Crystal record: CaCu3Si (I4mm)

CaCu3Si was modelled from CaPt3Si (I4mm; itself a constructed crystal) by replacing Pt by Cu.

Method
Structure relaxed by r2SCAN in our DFT code. Relaxed separately: the hybrid HSE06 (our DFT code).

Computing times, on virtual CPUs of a shared AMD EPYC server
Method | k-points | One run
r2SCAN (our DFT code) | 9×9×9 | 59 s on 1 CPU
r2SCAN+SOC (our DFT code) | 9×9×9 | 67 s on 1 CPU
mBEEF (VASP) | 9×9×9 | not given
HISS (our DFT code) | 7×7×7 | 36 s on 4 CPUs
HSE06 (our DFT code) | 7×7×7 | 38 s on 4 CPUs
One run is the wall time to compute the 5-atom cell from scratch, at fixed geometry with those k-points, plus any analysis of its bands, orbitals and charges, which differs between methods.

The plasma energy is the unscreened one, from the bands' slopes on the Fermi surface, which was sampled on a fine grid of its own, and not on the k-mesh. It is not the plasmon's energy, which is shifted by transitions between bands. Among metals that have been measured, Drude fits to optical data mostly come within 10% of such values for simple and noble metals. They are up to about 40% lower for transition metals and their compounds, and lower still for strongly correlated ones. The mean over directions is a root mean square. The product ρλ of resistivity and mean free path follows from the Fermi surface alone, which was sampled on a fine grid of its own, and not on the k-mesh. It assumes one mean free path λ for all electrons, and gives neither ρ nor λ by itself. The smaller it is, the less resistivity a thin film's or wire's surfaces add. As a guide to real films it is rough: among metals that have been measured, fits to resistivity against thickness match it for some, and are larger for most, at times tenfold. The mean over directions is a harmonic one. HSE06 tends to make a metal's bands too wide and its moments too large, so a GGA is often nearer to measurement.

Structure
data_CaCu3Si
_symmetry_space_group_name_H-M 'I4mm'
_symmetry_Int_Tables_number 107
_cell_length_a 4.203
_cell_length_b 4.203
_cell_length_c 9.167
_cell_angle_alpha 90
_cell_angle_beta 90
_cell_angle_gamma 90
loop_
_atom_site_label
_atom_site_fract_x
_atom_site_fract_y
_atom_site_fract_z
Si1 0 0 0.354
Ca1 0 0 0.9901
Cu1 0 0 0.606
Cu2 0 0.5 0.2453

Stability
At 0 K, PBEsol in our DFT code finds no imaginary vibration at the zone centre, though the machine-learned potential PET-OMat-S finds it unstable, with imaginary vibration in a supercell of 40 atoms (down to 45i cm⁻¹).

Properties
Method | Formation energy (eV/atom) | Volume per atom (Å³) | Drude plasma energy (mean over directions), in eV | Resistivity times mean free path, ρλ (mean over directions), in 10⁻¹⁶ Ω m²
r2SCAN | −0.223 | 16.20 | 5.50 | 11.8
HSE06 | −0.200 | 16.79 | n/a | n/a

It has no band gap in r2SCAN. It has none in HISS or HSE06 either.